Relaxed surfaces of Th4InTe3 (Im-3m)

Miller indices refer to the conventional cell with roughly a = 7.7 Å. A slab's termination, or an adsorbate's site, needn't be the most stable one. Unless it was free, the lattice is the bulk crystal's, which may come from another functional.

A (110) slab (3 In, 9 Te and 12 Th atoms), relaxed in r2SCAN+rVV10 with the first 8 atoms held:
24
Lattice="6.6647 0 0 -2.2216 6.2836 0 0 0 29.2243" pbc="T T F"
In 0 0 13.252
Th 3.332 0 13.252
Th -1.111 3.142 13.252
Te 2.222 3.142 13.252
Th 1.111 1.571 15.973
Te 4.443 1.571 15.973
Te 0 4.713 15.973
Th 3.332 4.713 15.973
In 2.222 3.142 7.556
Te 0 0 7.727
Th 3.332 0 7.941
Th -1.111 3.142 7.941
Th 1.112 1.573 10.513
Te 4.438 1.575 10.53
Te 0.005 4.709 10.53
Th 3.331 4.711 10.513
Te 0 0 18.677
Th 3.332 0 18.712
Th -1.111 3.142 18.712
In 2.222 3.142 18.674
Th 1.118 1.581 21.213
Th 3.325 4.702 21.213
Te 4.45 1.566 21.493
Te -0.007 4.718 21.493

A (211) slab (4 In, 12 Te and 16 Th atoms), relaxed in r2SCAN+rVV10:
32
Lattice="6.6647 0 0 0 10.8835 0 0 0 28.1871" pbc="T T F"
Te 2.493 2.687 7.747
Th 5.828 2.814 8.139
In 6.602 5.65 9.161
Te 0.02 10.822 9.302
Th 3.21 5.334 9.493
Th 3.352 0.105 9.565
Te 4.298 8.127 10.889
Th 1.159 2.691 11.006
Te 4.498 2.724 10.996
Th 1.011 8.167 10.967
Te 2.204 5.425 12.524
Th 5.561 5.422 12.509
In 2.266 10.849 12.548
Th 5.622 10.863 12.52
Te 0.017 2.696 14.127
Th 3.354 2.691 14.119
Th 3.31 8.133 14.068
Te 6.648 8.138 14.06
In 4.398 5.407 15.639
Th 1.043 5.422 15.667
Th 1.104 10.864 15.678
Te 4.461 10.867 15.664
Th 5.654 2.725 17.22
Th 5.505 8.133 17.181
Te 2.166 8.166 17.191
Te 2.366 2.685 17.298
Th 3.313 5.547 18.622
Th 3.455 10.776 18.694
Te 6.644 5.38 18.885
In 0.063 0.208 19.026
Th 0.837 8.256 20.048
Te 4.172 8.129 20.44

A (321) slab (5 In, 15 Te and 20 Th atoms), relaxed in r2SCAN+rVV10 with the first 16 atoms held:
40
Lattice="6.6647 0 0 -2.2216 16.6248 0 0 0 26.9323" pbc="T T F"
Th 1.111 4.156 11.924
Te 4.443 4.156 11.924
Te 0 12.469 11.924
Th 3.332 12.469 11.924
Te 2.222 1.187 12.952
Th 5.554 1.187 12.952
Th 1.111 9.5 12.952
In 4.443 9.5 12.952
Te 2.222 6.531 13.98
Th 5.554 6.531 13.98
Th 1.111 14.844 13.98
Te 4.443 14.844 13.98
In 0 3.562 15.009
Th 3.332 3.562 15.009
Th -1.111 11.875 15.009
Te 2.222 11.875 15.009
Te 0.303 16.042 7.732
Th 3.608 15.941 8.171
Te 4.539 12.979 8.722
Th 1.199 13.146 9.008
Te 0.059 1.893 9.755
Te 2.239 10.069 9.788
Th 3.409 1.615 10.007
Th -1.087 10.148 10.062
Te -0.011 7.101 10.802
Th -1.003 15.42 10.918
In 2.302 15.417 10.947
Th 3.345 7.193 11.09
Th 1.059 0.561 15.89
Te -0.065 8.93 16.043
Th 3.261 8.937 15.954
Te 4.417 0.602 16.118
Th 1.011 6.028 16.931
Th 3.356 14.232 16.932
Te 4.356 5.858 17.15
In 0.004 14.369 17.29
Th 1.037 11.32 17.966
Te 4.368 11.403 18.187
Th 4.904 8.407 18.882
In 1.516 8.332 19.211

A (111) slab (5 In, 15 Te and 20 Th atoms), relaxed in r2SCAN+rVV10 with the first 16 atoms held:
40
Lattice="10.8835 0 0 5.4417 9.4254 0 0 0 27.8387" pbc="T T F"
In 5.442 3.142 12.253
Te 10.883 3.142 12.253
Te 8.163 7.854 12.253
Te 13.604 7.854 12.253
Th 0 0 13.364
Th 5.442 0 13.364
Th 2.721 4.713 13.364
Th 8.163 4.713 13.364
Te 2.721 1.571 14.475
Te 8.163 1.571 14.475
Te 5.442 6.284 14.475
In 10.883 6.284 14.475
Th 5.442 3.142 15.586
Th 10.883 3.142 15.586
Th 8.163 7.854 15.586
Th 13.604 7.854 15.586
Te 5.442 6.243 7.787
Th 7.884 7.796 9.148
Th 13.883 7.796 9.148
Th 5.442 3.348 9.207
In 10.883 0.243 9.825
Te 10.883 9.39 9.762
Te 8.256 4.681 9.957
Te 13.511 4.681 9.957
Th 2.676 1.582 11.193
Th 8.207 1.582 11.193
Th 5.442 6.284 11.186
Th 10.883 6.278 11.192
Te 5.442 0.006 16.578
Te 2.715 4.68 16.726
Te 8.168 4.68 16.726
In 10.883 0.074 16.847
Th 10.883 6.351 17.635
Th 2.787 1.53 17.689
Th 8.097 1.53 17.689
Th 5.442 6.247 17.83
Te 8.197 7.862 18.981
Te 13.569 7.862 18.981
In 5.442 3.111 19.089
Th 10.883 9.394 19.655
